Relaxed structures from a DFT study of Y in place of Zr paired with a vacancy of O at the 180° domain wall on (100) in polar orthorhombic (Pca21) ZrO2

They can include metastable forms and reference structures, such as a clean host or a free molecule. Learned potentials proposed many of the starting structures, and made any amorphous part.

The defect with the wall at one place (O127YZr63, charge +1), relaxed in r2SCAN+rVV10:
191
Lattice="5.0826 5.0604 0 -5.0826 5.0604 0 -0.0706 -0.079 42.0612" pbc="T T T"
Zr -4.98 4.963 0.172
Zr 0.102 4.963 0.171
O -2.784 5.821 0.61
O 2.299 5.822 0.61
O -1.237 3.436 1.268
O -1.237 8.496 1.268
O 1.303 3.622 1.374
O 1.303 8.682 1.374
O -0.453 0.785 1.965
O -0.453 5.845 1.965
Zr -2.422 4.924 2.46
Zr 2.661 4.924 2.46
Zr 0.073 2.579 2.789
Zr 0.073 7.64 2.789
O -3.095 6.67 3.265
O 1.988 6.67 3.265
O -1.176 3.959 3.873
O 3.907 3.959 3.873
O -3.722 3.941 4.016
O 1.361 3.941 4.017
O -0.593 1.587 4.56
O -0.593 6.647 4.56
Zr -2.457 2.569 5.079
Zr -2.457 7.629 5.079
Zr 0.083 4.921 5.412
Zr 0.083 9.982 5.412
O -3.145 5.913 5.932
O 1.937 5.913 5.932
O -1.186 3.544 6.482
O -1.186 8.605 6.481
O 1.355 3.549 6.657
O 1.355 8.609 6.656
O -0.613 0.85 7.191
O -0.613 5.91 7.191
Zr -2.463 4.921 7.71
Zr 2.62 4.921 7.71
Zr 0.073 2.566 8.037
Zr 0.073 7.626 8.037
O -3.164 6.628 8.577
O 1.919 6.628 8.577
O -1.194 3.934 9.11
O 3.888 3.934 9.109
O -3.735 3.936 9.293
O 1.348 3.935 9.293
O -0.627 1.569 9.824
O -0.627 6.629 9.824
Zr -2.474 2.557 10.34
Zr -2.474 7.617 10.341
Zr 0.065 4.915 10.666
Zr 0.064 9.976 10.666
O -3.176 5.912 11.218
O 1.907 5.911 11.217
O -1.202 3.544 11.741
O -1.202 8.605 11.74
O 1.339 3.539 11.93
O 1.339 8.599 11.927
O -0.639 0.847 12.459
O -0.639 5.907 12.459
Zr -2.482 4.913 12.97
Zr 2.601 4.915 12.971
Zr 0.054 2.559 13.295
Zr 0.056 7.618 13.295
O -3.19 6.613 13.859
O 1.894 6.618 13.854
O -1.213 3.921 14.377
O 3.87 3.92 14.373
O -3.751 3.932 14.562
O 1.329 3.927 14.566
O -0.649 1.559 15.093
O -0.651 6.615 15.094
Zr -2.493 2.546 15.602
Zr -2.494 7.606 15.597
Zr 0.045 4.906 15.93
Zr 0.047 9.97 15.923
O -3.206 5.915 16.512
O 1.886 5.896 16.485
O -1.219 3.537 17.016
O -1.222 8.604 17.002
O 1.325 3.518 17.207
O 1.319 8.58 17.183
O -0.661 0.844 17.731
O -0.67 5.908 17.729
Zr -2.502 4.9 18.23
Zr 2.586 4.897 18.224
Zr 0.02 7.623 18.547
Zr 0.045 2.546 18.573
O 1.843 6.591 19.115
O -3.221 6.568 19.213
O 3.852 3.915 19.635
O -1.223 3.916 19.654
O -3.772 3.95 19.786
O 1.328 3.918 19.834
O -0.675 1.543 20.365
O -0.669 6.623 20.381
Zr -2.536 2.511 20.803
Zr 2.577 2.567 20.892
Zr 0.066 4.926 21.2
Zr 0.04 9.966 21.198
O 1.858 5.918 21.796
O -3.287 6.071 22.073
O -1.247 8.652 22.236
O -1.228 3.436 22.273
O 1.372 8.607 22.296
O 1.304 3.555 22.481
O -0.617 0.789 23.046
O -0.739 5.78 22.973
Zr -2.429 4.711 23.407
Zr 2.649 4.866 23.548
Zr -0.012 2.565 23.774
Y 0.12 7.572 23.823
O 2.09 6.611 24.417
O -1.139 3.896 24.906
O 1.429 3.633 25.033
O 3.896 3.945 25.02
O -3.658 4.053 25.002
O -0.385 1.626 25.654
O -0.522 6.605 25.798
Zr -2.408 2.553 26.164
Zr -2.31 7.709 26.358
Zr -4.911 4.938 26.46
Zr 0.225 4.864 26.474
O -2.873 5.824 26.766
O 2.339 5.719 26.863
O -1.221 3.716 27.584
O 1.317 8.398 27.591
O 1.326 3.362 27.697
O -1.199 8.77 27.7
O 0.304 0.737 28.365
O 0.34 5.769 28.356
Zr -2.646 4.931 28.755
Zr 2.455 4.948 28.841
Zr -0.054 2.586 29.134
Zr -0.019 7.612 29.128
O -2.028 6.708 29.47
O 3.036 6.747 29.509
O -3.855 4.003 30.176
O 1.22 4.003 30.226
O 3.763 3.928 30.328
O -1.327 3.96 30.3
O 0.584 1.635 30.884
O 0.591 6.691 30.891
Zr -2.603 2.615 31.415
Zr 2.473 2.599 31.415
Zr -0.064 4.939 31.747
Zr -0.065 10.003 31.74
O -1.943 5.92 32.199
O 3.142 5.925 32.197
O 1.205 3.552 32.804
O 1.201 8.623 32.789
O -1.339 3.576 32.949
O -1.34 8.637 32.955
O 0.607 0.865 33.496
O 0.608 5.926 33.497
Zr -2.614 4.942 34.04
Zr 2.471 4.94 34.039
Zr -0.07 2.586 34.374
Zr -0.073 7.647 34.371
O -1.936 6.665 34.857
O 3.147 6.665 34.857
O -3.889 3.966 35.415
O 1.194 3.968 35.42
O -1.349 3.963 35.58
O 3.734 3.962 35.582
O 0.603 1.6 36.134
O 0.6 6.662 36.134
Zr -2.62 2.59 36.665
Zr 2.463 2.591 36.667
Zr -0.079 4.94 37.001
Zr -0.079 10 37.001
O -1.95 5.919 37.497
O 3.133 5.919 37.497
O 1.186 3.564 38.052
O 1.186 8.625 38.05
O -1.36 3.551 38.191
O -1.36 8.612 38.192
O 0.553 0.837 38.798
O 0.554 5.897 38.798
Zr -2.61 4.928 39.289
Zr 2.472 4.929 39.29
Zr -0.117 2.584 39.619
Zr -0.116 7.644 39.619
O -2.09 6.727 40.096
O 2.992 6.727 40.096
O -3.839 3.885 40.693
O 1.244 3.885 40.693
O -1.298 4.075 40.796
O 3.784 4.075 40.796
O 0.236 1.686 41.455
O 0.237 6.747 41.455
Zr -2.639 2.544 41.908
Zr 2.444 2.544 41.908

The defect with the wall at one place (O127YZr63, charge +1), relaxed in r2SCAN+rVV10:
191
Lattice="5.0826 5.0604 0 -5.0826 5.0604 0 -0.0706 -0.079 42.0612" pbc="T T T"
Zr -4.975 4.956 0.172
Zr 0.107 4.956 0.172
O -2.779 5.816 0.61
O 2.303 5.816 0.61
O -1.232 3.431 1.268
O -1.232 8.492 1.268
O 1.308 3.616 1.375
O 1.308 8.676 1.375
O -0.449 0.78 1.965
O -0.449 5.84 1.966
Zr -2.418 4.92 2.461
Zr 2.664 4.92 2.461
Zr 0.077 2.575 2.79
Zr 0.077 7.635 2.79
O -3.091 6.666 3.266
O 1.991 6.666 3.266
O -1.173 3.955 3.873
O 3.91 3.955 3.873
O -3.719 3.937 4.018
O 1.364 3.937 4.018
O -0.591 1.584 4.561
O -0.591 6.644 4.561
Zr -2.455 2.566 5.08
Zr -2.455 7.627 5.08
Zr 0.085 4.918 5.413
Zr 0.085 9.979 5.413
O -3.144 5.911 5.933
O 1.939 5.911 5.933
O -1.185 3.543 6.483
O -1.185 8.603 6.483
O 1.357 3.547 6.659
O 1.357 8.607 6.658
O -0.613 0.849 7.193
O -0.613 5.909 7.193
Zr -2.462 4.92 7.712
Zr 2.62 4.92 7.712
Zr 0.073 2.565 8.039
Zr 0.073 7.625 8.039
O -3.164 6.627 8.579
O 1.918 6.627 8.579
O -1.195 3.934 9.111
O 3.888 3.934 9.111
O -3.736 3.936 9.295
O 1.347 3.935 9.296
O -0.629 1.569 9.826
O -0.628 6.629 9.826
Zr -2.475 2.558 10.342
Zr -2.475 7.618 10.343
Zr 0.063 4.916 10.668
Zr 0.063 9.976 10.668
O -3.179 5.915 11.222
O 1.904 5.913 11.219
O -1.204 3.547 11.743
O -1.204 8.608 11.743
O 1.337 3.541 11.934
O 1.337 8.601 11.931
O -0.643 0.85 12.461
O -0.643 5.91 12.461
Zr -2.485 4.916 12.973
Zr 2.598 4.919 12.974
Zr 0.051 2.561 13.298
Zr 0.053 7.621 13.297
O -3.196 6.615 13.865
O 1.889 6.621 13.857
O -1.216 3.925 14.379
O 3.867 3.924 14.376
O -3.755 3.937 14.567
O 1.326 3.931 14.57
O -0.655 1.562 15.095
O -0.658 6.618 15.095
Zr -2.497 2.551 15.606
Zr -2.497 7.611 15.6
Zr 0.04 4.911 15.933
Zr 0.042 9.976 15.927
O -3.218 5.927 16.523
O 1.878 5.904 16.491
O -1.223 3.543 17.017
O -1.227 8.611 17.007
O 1.322 3.524 17.213
O 1.316 8.588 17.189
O -0.672 0.852 17.731
O -0.682 5.919 17.726
Zr -2.507 4.906 18.234
Zr 2.579 4.907 18.229
Zr 0.04 2.55 18.576
Zr 0.012 7.632 18.552
O 1.826 6.592 19.128
O -3.241 6.557 19.243
O -1.225 3.924 19.648
O 3.846 3.929 19.645
O 1.33 3.916 19.835
O -3.779 3.953 19.797
O -0.687 1.551 20.363
O -0.699 6.631 20.36
Zr -2.539 2.526 20.813
Zr 2.569 2.572 20.904
Zr 0.067 4.945 21.185
Zr 0.022 9.975 21.205
O 1.835 5.958 21.81
O -3.355 6.147 22.175
O -1.251 8.65 22.24
O -1.221 3.451 22.267
O 1.381 8.653 22.314
O 1.298 3.61 22.479
O -0.76 5.818 22.905
O -0.695 0.806 23.015
Zr -2.403 4.741 23.421
Zr 2.626 4.872 23.563
Zr 0.014 2.539 23.737
Y 0.105 7.589 23.816
O 1.985 6.548 24.483
O -1.108 3.879 24.867
O 3.905 3.98 25.041
O -3.622 4.052 25.042
O 1.437 3.566 25.053
O -0.474 1.577 25.594
O -0.768 6.493 25.612
Zr -2.383 2.571 26.161
Zr -2.302 7.69 26.365
Zr -4.941 4.946 26.496
Zr 0.176 4.89 26.47
O -3.101 5.925 26.946
O 2.038 5.855 26.974
O -1.114 3.588 27.521
O 1.417 8.574 27.649
O -1.102 8.659 27.654
O 1.414 3.571 27.751
O -0.452 0.85 28.335
O -0.432 5.893 28.272
Zr -2.404 4.942 28.773
Zr 2.67 4.974 28.851
Zr 0.177 2.604 29.136
Zr 0.193 7.652 29.146
O -2.749 6.793 29.493
O 2.296 6.826 29.508
O -1.227 3.85 30.231
O -3.768 4.176 30.239
O 3.859 3.845 30.27
O 1.318 4.177 30.288
O 0.311 1.742 30.996
O 0.284 6.792 30.999
Zr -2.612 2.612 31.436
Zr 2.474 2.597 31.43
Zr -0.043 10.008 31.749
Zr -0.048 4.937 31.761
O 3.049 5.877 32.146
O -2.045 5.861 32.159
O 1.227 3.516 32.837
O 1.223 8.585 32.822
O -1.318 3.577 32.939
O -1.318 8.643 32.944
O 0.575 0.824 33.527
O 0.581 5.888 33.522
Zr -2.61 4.927 34.043
Zr 2.476 4.923 34.041
Zr -0.061 2.578 34.376
Zr -0.066 7.64 34.373
O -1.946 6.666 34.839
O 3.135 6.666 34.837
O -3.882 3.958 35.428
O 1.203 3.962 35.433
O -1.34 3.952 35.576
O 3.743 3.951 35.579
O 0.601 1.596 36.141
O 0.597 6.657 36.14
Zr -2.615 2.58 36.664
Zr 2.469 2.582 36.667
Zr -0.071 4.929 37.002
Zr -0.072 9.989 37.003
O -1.949 5.906 37.491
O 3.134 5.906 37.49
O 1.194 3.553 38.057
O 1.194 8.614 38.055
O -1.353 3.541 38.189
O -1.353 8.602 38.191
O 0.556 0.826 38.8
O 0.556 5.887 38.8
Zr -2.604 4.92 39.289
Zr 2.479 4.92 39.29
Zr -0.11 2.576 39.619
Zr -0.11 7.636 39.619
O -2.086 6.719 40.094
O 2.996 6.72 40.094
O -3.833 3.879 40.694
O 1.25 3.879 40.695
O -1.293 4.067 40.795
O 3.79 4.067 40.795
O 0.24 1.68 41.456
O 0.24 6.74 41.456
Zr -2.633 2.538 41.908
Zr 2.449 2.538 41.908
